Relaxed structures: amorphous B59H27N14 at 2.428 g/cm³

A learned potential made each cell by melting and quenching, and DFT then relaxed it at 0 K.

A cell of the glass, at a fixed density (B72H33N17), relaxed in r2SCAN+rVV10:
122
Lattice="8.9541 0 0 0 8.9541 0 0 0 8.9541" pbc="T T T"
B 4.683 5.9 0.027
H 4.749 8.216 0.069
N 8.849 8.787 0.16
B 2.693 3.178 0.255
B 1.09 3.772 0.326
B 3.727 8.929 0.352
H 8.096 6.528 0.511
B 2.291 5.036 0.585
B 1.437 2.104 0.731
B 6.727 4.597 0.711
B 3.914 7.259 0.681
B 5.185 4.569 0.892
B 0.606 5.248 0.995
N 7.549 3.446 1.082
H 5.9 1.478 1.238
B 3.677 4.191 1.294
H 7.03 2.687 1.48
N 6.949 8.414 1.454
B 8.827 3.738 1.649
H 6.416 0.278 1.75
B 3.635 0.924 1.737
B 8.468 8.727 1.681
B 3.481 2.658 1.779
B 6.231 5.676 1.975
B 4.728 6.739 2.04
B 5.204 1.724 2.161
B 0.521 2.124 2.164
B 4.974 3.511 2.18
B 1.508 5.949 2.218
H 1.719 7.093 2.236
H 0.041 7.812 2.234
B 2.216 1.757 2.316
B 6.318 7.327 2.278
N 8.565 1.078 2.423
B 2.803 4.884 2.531
H 7.654 1.466 2.609
B 0.009 5.182 2.645
B 4.456 5.19 2.784
B 4.476 0.362 3.099
B 7.424 5.756 3.14
H 2.257 8.374 3.134
B 2.802 0.439 3.169
H 7.18 2.698 3.326
B 2.277 3.285 3.253
B 0.418 3.565 3.294
B 5.017 7.8 3.311
B 6.021 2.841 3.351
B 5.906 4.607 3.45
B 1.473 4.872 3.529
B 3.922 6.519 3.646
B 5.639 1.242 3.867
H 2.826 6.844 3.888
H 0.576 8.77 3.872
H 7.662 0.615 4.024
B 2.163 1.757 4.07
B 6.466 7.801 4.093
H 8.408 7.168 4.303
N 6.755 0.324 4.408
N 7.486 6.699 4.376
B 4.781 5.315 4.549
H 1.323 7.414 4.52
B 3.884 1.131 4.581
H 7.716 3.711 4.621
H 1.178 1.541 4.652
B 4.969 2.538 4.702
B 3.297 2.799 4.652
N 8.707 3.456 4.71
H 1.521 5.257 4.693
N 0.674 8.175 4.683
B 4.913 7.126 4.969
H 8.715 2.493 5.106
H 3.039 7.914 5.192
B 4.279 3.956 5.374
B 0.418 4.445 5.673
H 6.447 5.239 5.78
B 7.4 6.191 5.773
N 3.795 7.808 5.869
B 6.964 0.276 5.97
B 0.298 8.605 5.958
B 4.064 0.358 6.088
H 1.775 1.018 6.122
H 6.622 3.493 6.069
H 2.415 6.13 6.079
N 8.425 0.794 6.212
B 5.547 2.983 6.2
B 2.892 3.244 6.24
B 5.695 6.178 6.171
N 8.558 5.4 6.373
N 1.567 3.974 6.496
B 6.809 7.643 6.612
B 5.562 1.155 6.729
H 0.59 6.758 6.654
B 2.644 1.341 6.824
B 3.261 6.638 6.759
H 1.804 7.718 6.899
N 0.782 7.698 7.023
H 7.343 2.886 7.1
B 4.317 3.923 7.058
H 1.846 4.777 7.082
H 1.136 3.349 7.189
B 8.763 1.45 7.412
B 4.462 5.588 7.353
H 6.555 4.373 7.602
B 4.025 0.991 7.679
B 5.064 2.424 7.779
B 3.383 2.67 7.803
B 8.294 5.478 7.82
N 7.674 2.29 7.86
N 6.759 7.563 8.012
B 6.628 1.234 8.081
B 6.008 6.296 8.101
N 6.98 5.055 8.225
H 0.368 3.785 8.328
B 2.478 0.5 8.409
B 3.118 6.197 8.485
B 0.83 0.979 8.596
B 0.729 7.625 8.615
H 5.643 2.624 8.804
H 7.769 2.851 8.834
N 8.927 6.232 8.936
B 2.447 7.753 8.906
B 7.167 8.694 8.881

A cell of the glass, at a fixed density (B72H33N17), relaxed in r2SCAN+rVV10:
122
Lattice="8.9541 0 0 0 8.9541 0 0 0 8.9541" pbc="T T T"
B 4.453 8.407 0.012
B 0.741 0.768 0.192
N 5.194 7.255 0.233
B 1.164 7.881 0.217
H 4.748 1.492 0.296
B 6.574 0.638 0.628
B 4.388 3.284 0.595
B 2.967 5.731 0.569
N 7.366 8.431 0.582
H 0.43 5.211 0.75
B 2.841 8.463 0.754
N 7.177 5.95 0.922
B 7.559 3.241 1.01
B 6.503 7.289 0.963
B 2.112 1.137 1.069
B 2.86 4.044 1.135
B 4.291 4.886 1.066
B 8.767 8.566 1.066
B 2.262 6.958 1.297
B 8.554 5.858 1.492
B 6.83 1.837 1.643
B 5.732 3.028 1.614
B 0.581 7.163 1.729
B 0.48 1.067 1.789
B 7.102 4.764 1.868
B 8.603 4.079 2.044
B 3.262 0.533 2.115
H 4.365 0.972 2.143
B 8.359 2.23 2.164
B 3.216 7.825 2.35
N 4.671 5.194 2.436
H 5.139 6.075 2.371
H 4.342 7.431 2.433
B 2.416 3.92 2.747
B 5.773 4.244 2.744
N 6.336 7.513 2.692
B 1.808 1.126 2.82
H 6.833 8.401 2.824
B 1.82 7.083 2.895
B 0.598 8.572 2.861
H 6.963 6.791 3.08
B 0.792 4.145 3.159
B 7.233 1.797 3.376
H 4.265 1.567 3.462
B 5.886 2.776 3.502
B 3.696 5.194 3.585
B 1.941 5.538 3.574
B 5.061 7.564 3.583
B 2.296 8.6 3.617
B 1.651 2.546 3.669
H 8.764 8.52 3.743
B 8.786 2.704 3.801
B 6.828 4.769 3.845
H 7.387 0.748 3.926
B 3.358 3.297 4.018
N 4.508 2.324 4.111
H 8.74 6.588 4.106
H 5.889 0.443 4.175
B 8.321 4.282 4.32
B 0.381 5.583 4.309
N 4.602 6.361 4.377
N 5.233 8.691 4.53
H 3.947 4.314 4.601
H 4.399 0.279 4.944
B 5.98 5.824 4.921
H 7.482 7.289 4.915
B 0.712 1.836 4.985
H 2.572 4.985 4.972
N 2.484 8.437 5.103
H 0.458 0.704 5.193
H 4.082 6.737 5.169
B 2.289 2.561 5.32
B 1.652 5.691 5.333
B 8.397 2.998 5.403
B 3.955 1.874 5.554
H 5.283 4.089 5.581
N 6.768 6.983 5.577
B 2.252 7.191 5.772
B 2.884 0.694 5.9
H 7.382 2.636 5.895
B 0.246 4.598 5.857
H 0.214 7.466 5.889
B 5.789 8.121 5.883
H 7.186 0.769 6.044
B 2.005 4.096 6.059
N 5.563 4.917 6.093
H 5.671 2.769 6.28
B 0.89 2.911 6.288
H 6.466 4.682 6.53
N 6.507 0.285 6.643
H 4.871 7.728 6.554
N 4.883 2.309 6.742
B 7.532 6.601 6.917
N 8.853 7.487 6.864
H 8.767 8.478 7.098
B 3.049 4.296 7.241
B 8.304 5.065 7.214
N 2.467 7.087 7.23
N 2.569 0.65 7.333
H 8.452 1.364 7.253
B 4.572 5.045 7.262
H 7.671 3.842 7.437
H 7.042 8.733 7.364
B 5.804 1.333 7.522
B 4.317 3.331 7.755
B 3.164 5.89 7.799
B 0.948 6.882 7.828
H 6.811 7.007 7.755
B 0.225 1.995 7.917
H 6.674 2.042 7.939
B 1.196 3.329 7.909
B 2.653 8.36 7.969
B 1.994 1.657 8.295
B 0.516 5.096 8.415
B 8.411 3.576 8.472
H 6.398 4.25 8.537
B 2.123 4.661 8.607
B 2.856 3.068 8.676
B 5.276 4.433 8.662
N 5.23 0.684 8.81
B 4.553 6.009 8.786
H 7.17 5.654 8.893

A cell of the glass, at a fixed density (B72H33N17), relaxed in r2SCAN+rVV10:
122
Lattice="8.9541 0 0 0 8.9541 0 0 0 8.9541" pbc="T T T"
H 0.479 2.673 0.043
B 1.066 3.691 0
B 0.733 6.394 0.035
H 5.405 8.081 0.034
B 4.893 2.613 0.455
B 8.591 0.281 0.584
N 1.187 0.721 0.573
B 5.362 7.024 0.64
B 3.439 4.986 0.742
H 3.39 8.898 0.673
B 7.648 5.036 0.842
B 3.43 3.291 0.923
H 6.671 1.538 0.986
B 4.906 4.221 1.022
B 8.571 7.579 0.956
H 1.657 8.857 0.964
B 6.946 6.623 1.05
H 1.275 1.451 1.281
H 1.279 3.751 1.334
B 0.632 4.847 1.283
H 8.12 0.963 1.415
N 5.742 1.739 1.388
B 1.463 6.402 1.533
H 5.382 0.808 1.615
H 8.124 2.753 1.637
H 2.73 2.837 1.746
B 3.107 6.212 1.823
B 3.654 8.582 1.77
N 4.287 7.226 1.874
B 7.058 5.525 2.348
B 5.804 4.213 2.44
B 7.696 7.283 2.397
B 7.552 3.215 2.566
B 0.386 7.221 2.615
B 6.027 2.493 2.714
B 8.489 4.65 2.651
N 3.517 0.516 2.876
H 3.4 5.41 2.912
B 0.924 5.603 2.943
H 2.022 8.46 2.95
B 5.075 7.369 3.133
B 7.145 8.626 3.068
N 5.772 8.64 3.166
B 2.786 1.728 3.259
B 0.437 0.663 3.435
N 1.095 8.313 3.356
N 7.989 0.733 3.512
N 1.337 1.761 3.493
B 8.307 6.14 3.499
N 3.413 2.985 3.704
B 4.836 3.36 3.674
B 2.429 5.642 3.698
B 7.345 1.995 3.785
B 4.565 0.037 3.916
B 5.66 4.915 4.002
B 8.217 3.45 4.136
B 2.414 3.874 4.141
B 1.012 2.985 4.206
N 5.435 6.384 4.258
B 5.745 2.1 4.459
B 4.2 7.242 4.601
B 6.945 6.069 4.685
B 1.496 7.978 4.842
H 0.552 4.819 5.027
B 2.641 6.696 5.024
H 6.987 0.068 5.063
N 4.855 1.031 5.052
B 6.991 4.457 5.069
B 5.585 3.596 5.245
B 8.556 6.594 5.192
H 8.765 0.204 5.276
H 3.985 1.495 5.329
B 7.096 2.757 5.332
B 2.665 5.097 5.314
N 2.295 0.112 5.624
H 1.178 2.757 5.646
B 0.211 3.555 5.64
B 0.062 8.118 5.759
B 3.343 8.089 5.814
N 6.563 8.51 5.822
H 2.888 2.173 6.147
B 0.451 5.34 6.124
B 7.444 7.523 6.208
B 5.402 0.264 6.287
B 7.61 5.574 6.277
B 2.017 6.031 6.537
H 5.163 6.019 6.461
B 7.999 2.692 6.731
B 4.825 3.684 6.654
B 3.285 4.442 6.743
B 1.661 0.4 6.891
N 4.331 8.28 6.911
B 3.417 2.796 6.985
B 8.503 4.252 7.099
N 0.48 8.514 7.133
H 6.708 1.574 7.176
H 8.535 1.745 7.169
B 4.744 5.248 7.246
H 4.739 7.381 7.172
N 5.783 1.199 7.434
H 1.408 1.608 7.383
N 7.278 6.611 7.391
H 8.695 0.017 7.689
H 6.3 6.567 7.684
H 0.79 7.688 7.685
B 4.892 2.364 7.75
H 3.99 8.65 7.796
H 2.478 0.071 7.87
B 3.227 5.456 8.076
B 2.093 6.674 8.089
H 5.95 0.59 8.242
B 7.327 3.746 8.318
B 5.659 3.992 8.274
B 2.115 1.149 8.401
B 2.603 3.809 8.374
H 2.682 7.631 8.43
H 7.939 0.608 8.576
B 3.378 2.211 8.572
B 8.783 4.803 8.667
B 8.052 6.421 8.681
H 7.575 2.688 8.809
B 4.807 5.602 8.866

A cell of the glass, at a fixed density (B72H33N17), relaxed in r2SCAN+rVV10:
122
Lattice="8.9541 0 0 0 8.9541 0 0 0 8.9541" pbc="T T T"
N 1.275 2.989 0.011
N 6.992 6.322 0.013
N 2.938 5.169 0.088
H 7.103 5.318 0.185
B 1.231 0.276 0.346
N 4.681 3.433 0.294
N 6.391 1.553 0.355
B 8.318 6.981 0.397
B 2.084 6.345 0.478
H 3.755 8.073 0.748
H 3.417 1.628 0.847
B 5.915 6.799 0.924
B 6.818 0.287 1.044
B 5.722 2.777 1.025
B 4.058 4.591 0.971
B 8.382 8.624 1.002
N 0.011 4.432 1.091
B 0.482 5.869 1.086
B 2.636 7.944 1.061
N 5.801 8.163 1.233
B 1.067 3.337 1.445
N 5.076 5.744 1.476
B 0.492 0.844 1.811
N 6.635 3.698 1.791
B 2.171 0.49 1.919
N 3.189 1.58 1.875
B 8.042 3.536 1.881
H 3.609 4.284 2.036
H 2.807 2.503 2.105
B 1.874 6.54 2.14
B 8.515 6.994 2.119
H 5.254 2.21 2.164
N 0.012 2.305 2.15
H 1.915 3.687 2.185
H 4.502 6.227 2.215
H 6.863 1.08 2.317
B 6.087 4.932 2.3
B 5.102 8.735 2.402
B 4.499 1.331 2.567
H 2.451 5.652 2.66
B 8.645 8.586 2.785
B 2.531 8.049 2.857
B 7.246 6.305 3.095
H 8.308 4.253 3.177
B 1.245 0.194 3.318
B 7.252 0.43 3.285
B 0.905 7.436 3.271
B 8.845 1.63 3.487
B 4.105 7.686 3.519
B 6.032 8.223 3.737
H 3.693 3.974 3.857
B 5.904 5.22 3.919
N 4.431 1.788 4.019
H 2.024 4.093 3.952
H 3.793 2.583 4.068
B 4.559 6.275 4.132
B 8.665 4.79 4.187
B 0.684 6.286 4.399
B 6.413 6.785 4.364
B 7.369 1.692 4.46
B 4.396 4.646 4.493
H 3.974 1.062 4.584
B 1.309 1.289 4.616
H 2.22 2.035 4.62
B 1.312 4.665 4.668
B 5.694 2.218 4.839
B 7.951 6.171 4.824
B 6.431 0.552 4.89
B 8.87 2.136 5.097
H 2.196 8.182 5.115
B 5.917 3.972 5.155
B 5.953 8.026 5.399
B 0.033 3.696 5.478
B 7.514 4.607 5.537
B 4.41 7.397 5.461
B 3.704 5.899 5.561
B 1.75 5.961 5.745
H 5.311 1.915 5.922
B 0.203 6.987 5.88
B 2.866 7.449 6.008
H 3.61 0.901 6.143
B 7.843 0.988 6.056
B 1.499 8.588 6.129
B 0.604 1.059 6.202
H 3.241 2.909 6.244
B 4.495 4.526 6.255
B 1.299 4.437 6.38
B 7.327 7.684 6.367
B 7.915 5.91 6.553
H 6.832 2.597 6.682
B 8.782 8.527 6.72
B 6.084 4.808 6.791
N 3.807 3.457 6.873
B 4.912 6.087 6.936
H 5.212 8.457 6.881
H 1.977 3.764 6.996
B 8.703 4.379 7.042
H 1.001 1.708 7.128
N 7.104 1.72 7.125
B 0.618 5.816 7.077
N 2.53 8.267 7.224
B 3.533 0.516 7.289
B 6.633 6.475 7.484
H 6.559 7.732 7.501
H 5.192 2.234 7.581
N 4.962 0.084 7.698
H 6.315 4.173 7.758
B 5.821 1.296 7.908
H 4.4 6.474 7.932
B 4.044 2.781 8.09
H 3.292 5.286 8.098
N 3.153 1.593 8.208
B 0.155 8.169 8.388
B 7.643 2.004 8.509
B 0.734 6.564 8.47
B 1.84 7.819 8.475
B 1.788 1.7 8.55
B 0.035 3.702 8.592
H 4.953 8.484 8.555
H 8.612 1.432 8.703
H 7.684 3.21 8.719
H 2.289 4.335 8.918

A cell of the glass, at a fixed density (B72H33N17), relaxed in r2SCAN+rVV10:
122
Lattice="8.9541 0 0 0 8.9541 0 0 0 8.9541" pbc="T T T"
H 7.323 1.941 0.005
B 0.333 2.55 0.001
B 1.717 6.581 0.122
B 1.111 8.142 0.146
N 8.137 5.885 0.166
B 2.341 0.508 0.355
B 1.729 3.695 0.547
B 5.558 4.982 0.476
H 8.28 0.784 0.626
N 8.127 1.79 0.647
B 5.531 0.038 0.737
B 4.833 1.615 0.814
B 5.372 3.231 0.808
N 6.693 3.981 0.994
B 3.808 8.878 0.986
B 4.519 6.071 1.151
B 1.153 0.019 1.614
H 7.845 2.044 1.595
B 8.453 6.324 1.624
B 1.023 7.133 1.608
B 4.835 7.693 1.678
H 6.405 6.393 1.817
H 0.286 0.709 1.945
B 2.658 0.69 2.022
B 2.389 3.797 2.037
B 4.12 3.101 2.092
N 7.184 7.007 2.141
B 6.431 8.389 2.094
H 0.315 4.498 2.206
H 7.215 0.275 2.413
B 7.229 4.024 2.386
H 4.103 6.054 2.358
B 3.718 4.866 2.53
N 8.415 4.991 2.512
B 2.097 7.986 2.59
B 2.746 2.218 2.662
B 3.643 8.379 2.659
H 7.588 2.924 2.788
H 4.883 1.303 3.092
H 7.146 6.917 3.155
H 0.056 0.274 3.293
B 2.245 5.092 3.266
H 6.001 5.481 3.329
B 1.518 6.622 3.272
B 5.182 8.132 3.321
H 0.463 3.054 3.383
B 4.802 3.87 3.416
N 6.169 4.473 3.394
H 6.89 1.485 3.499
B 1.6 3.355 3.543
B 4.215 2.238 3.687
B 8.559 5.362 3.941
H 5.369 7.14 3.987
H 8.903 1.615 4.126
H 8.623 7.412 4.065
B 5.159 0.637 4.185
N 0.283 6.613 4.202
B 2.521 7.988 4.155
N 0.034 0.602 4.266
B 2.486 1.835 4.252
B 3.692 4.928 4.332
N 6.595 1.159 4.417
H 7.315 7.98 4.645
B 6.696 4.197 4.737
B 1.484 0.426 4.792
B 2.029 4.671 4.838
B 7.643 0.141 4.913
H 6.572 2.008 4.999
N 7.946 4.718 5.01
B 4.522 3.264 5.159
B 3.946 1.63 5.267
B 1.814 3.21 5.339
H 8.533 2.64 5.51
B 3.436 7.478 5.505
N 5.904 3.495 5.597
H 1.543 5.563 5.632
H 5.305 5.761 5.625
B 0.764 6.654 5.649
B 4.387 0.011 5.747
B 4.029 5.897 5.744
B 1.779 7.943 5.745
B 2.165 1.736 5.826
B 3.314 4.202 5.884
H 7.908 1.417 6.289
B 0.474 2.856 6.276
H 6.287 7.134 6.262
H 5.511 8.872 6.251
N 7.718 0.407 6.4
B 8.23 4.801 6.458
H 7.843 6.746 6.522
B 1.652 0.432 6.61
N 8.722 6.226 6.711
B 3.43 1.067 6.771
H 0.295 4.016 6.799
B 5.499 6.394 6.781
B 3.019 8.362 6.878
B 6.236 3.267 6.986
B 6.436 0.56 7.211
B 3.938 6.838 7.292
B 8.877 0.246 7.365
N 7.204 4.32 7.447
H 1.432 4.964 7.371
B 3.516 4.972 7.442
B 0.727 1.697 7.479
N 6.243 1.907 7.519
B 5.872 5.148 7.773
H 5.563 7.761 7.971
B 4.718 3.944 8.249
B 0.122 6.643 8.151
B 3.525 1.802 8.254
B 5.125 2.327 8.331
B 3.003 3.52 8.34
N 8.845 8.151 8.306
N 6.14 8.554 8.337
B 1.928 5.019 8.432
B 2.864 7.865 8.527
B 1.941 2.152 8.605
H 7.082 8.176 8.555
H 8.773 3.693 8.747
B 3.336 6.197 8.836
B 7.635 4.437 8.853
H 7.214 6.305 8.921

A cell of the glass, at a fixed density (B72H33N17), relaxed in r2SCAN+rVV10:
122
Lattice="8.9541 0 0 0 8.9541 0 0 0 8.9541" pbc="T T T"
N 3.814 0.502 0.236
H 7.19 1.09 0.299
N 1.295 0.331 0.543
B 5.858 2.652 0.646
H 8.013 8.849 0.556
B 4.423 8.219 0.692
N 3.071 2.925 0.845
B 7.438 4.687 0.787
H 2.049 2.899 0.872
B 0.173 4.467 0.894
B 1.039 5.944 0.937
H 0.942 8.405 0.897
B 4.144 5.469 1.036
B 6.815 6.269 1.081
H 8.921 6.757 1.198
H 1.509 0.939 1.335
B 3.707 1.562 1.292
B 6.088 7.816 1.39
N 6.782 3.55 1.507
B 7.459 8.842 1.621
H 5.584 0.881 1.733
N 5.153 1.803 1.713
B 3.393 4.107 1.739
B 2.493 5.721 1.707
B 3.704 6.89 1.674
H 7.565 2.936 1.761
B 8.368 5.749 1.765
H 7.314 1.05 1.957
H 3.012 1.269 2.205
B 5.271 6.373 2.23
B 4.719 7.939 2.349
B 0.651 3.773 2.419
H 0.209 2.717 2.703
H 8.215 7.266 2.701
N 8.337 8.278 2.693
H 0.449 8.405 2.673
H 2.668 8.754 2.743
B 6.191 3.812 2.901
B 2.22 4.434 2.877
B 5.308 2.408 3.06
H 4.499 8.74 3.151
H 8.754 1.484 3.285
B 4.267 3.798 3.25
B 2.14 6.072 3.283
N 1.863 8.631 3.344
B 5.409 5.273 3.427
B 8.429 5.42 3.416
H 1.886 1.897 3.644
H 5.94 8.631 3.701
H 3.595 1.034 3.88
H 3.04 6.719 3.919
B 0.999 4.728 4.013
B 6.977 4.835 4.032
B 1.512 0.886 4.148
B 8.02 8.802 4.057
N 8.896 1.076 4.22
B 4.29 1.876 4.223
B 1.941 7.448 4.18
N 6.532 0.209 4.349
B 7.084 3.087 4.284
B 0.639 6.375 4.274
B 5.943 1.613 4.515
B 4.177 4.784 4.642
H 0.158 3.316 4.897
B 8.236 7.132 4.915
H 4.516 0.144 5.008
B 8.34 2.222 5.017
B 5.716 5.408 5.043
B 3.671 3.222 5.108
H 5.815 6.574 5.376
N 4.154 8.266 5.427
B 7.087 8.286 5.474
N 1.975 0.602 5.555
B 1.131 3.813 5.604
B 1.269 5.488 5.615
B 6.723 4.323 5.716
B 2.741 8.325 5.692
B 4.89 2.14 5.755
B 6.473 2.685 5.801
N 2.362 3.036 5.766
B 3.353 5.555 5.83
B 5.068 3.911 6.017
B 2.278 6.76 6.052
B 5.013 7.424 6.183
B 2.108 1.756 6.313
B 8.392 6.41 6.395
H 0.69 0.072 6.505
N 7.679 1.889 6.451
B 7.631 0.344 6.657
H 4.03 0.629 6.939
B 0.191 4.778 6.86
B 7.456 5.106 6.974
N 4.679 1.408 7.051
B 1.018 6.283 7.121
B 3.99 6.383 7.131
B 4.187 4.658 7.169
B 6.281 8.162 7.179
N 0.005 8.936 7.32
N 1.903 1.557 7.73
H 4.298 2.082 7.714
H 3.362 3.998 7.69
B 7.274 6.828 7.701
B 8.918 7.482 7.682
B 5.869 0.757 7.762
B 2.637 7.507 7.755
B 7.798 2.471 7.869
H 2.077 2.428 8.204
B 0.608 0.952 8.302
B 8.269 4.078 8.252
H 2.031 4.401 8.309
B 1.049 5.015 8.401
B 4.895 5.513 8.424
B 2.564 0.203 8.503
B 6.558 5.445 8.475
N 6.645 1.726 8.645
H 8.837 1.924 8.619
B 1.324 6.84 8.58
B 5.787 7.175 8.673
H 8.172 7.222 8.66
B 3.983 6.836 8.779
H 3.374 3.262 8.872
H 5.143 3.3 8.924
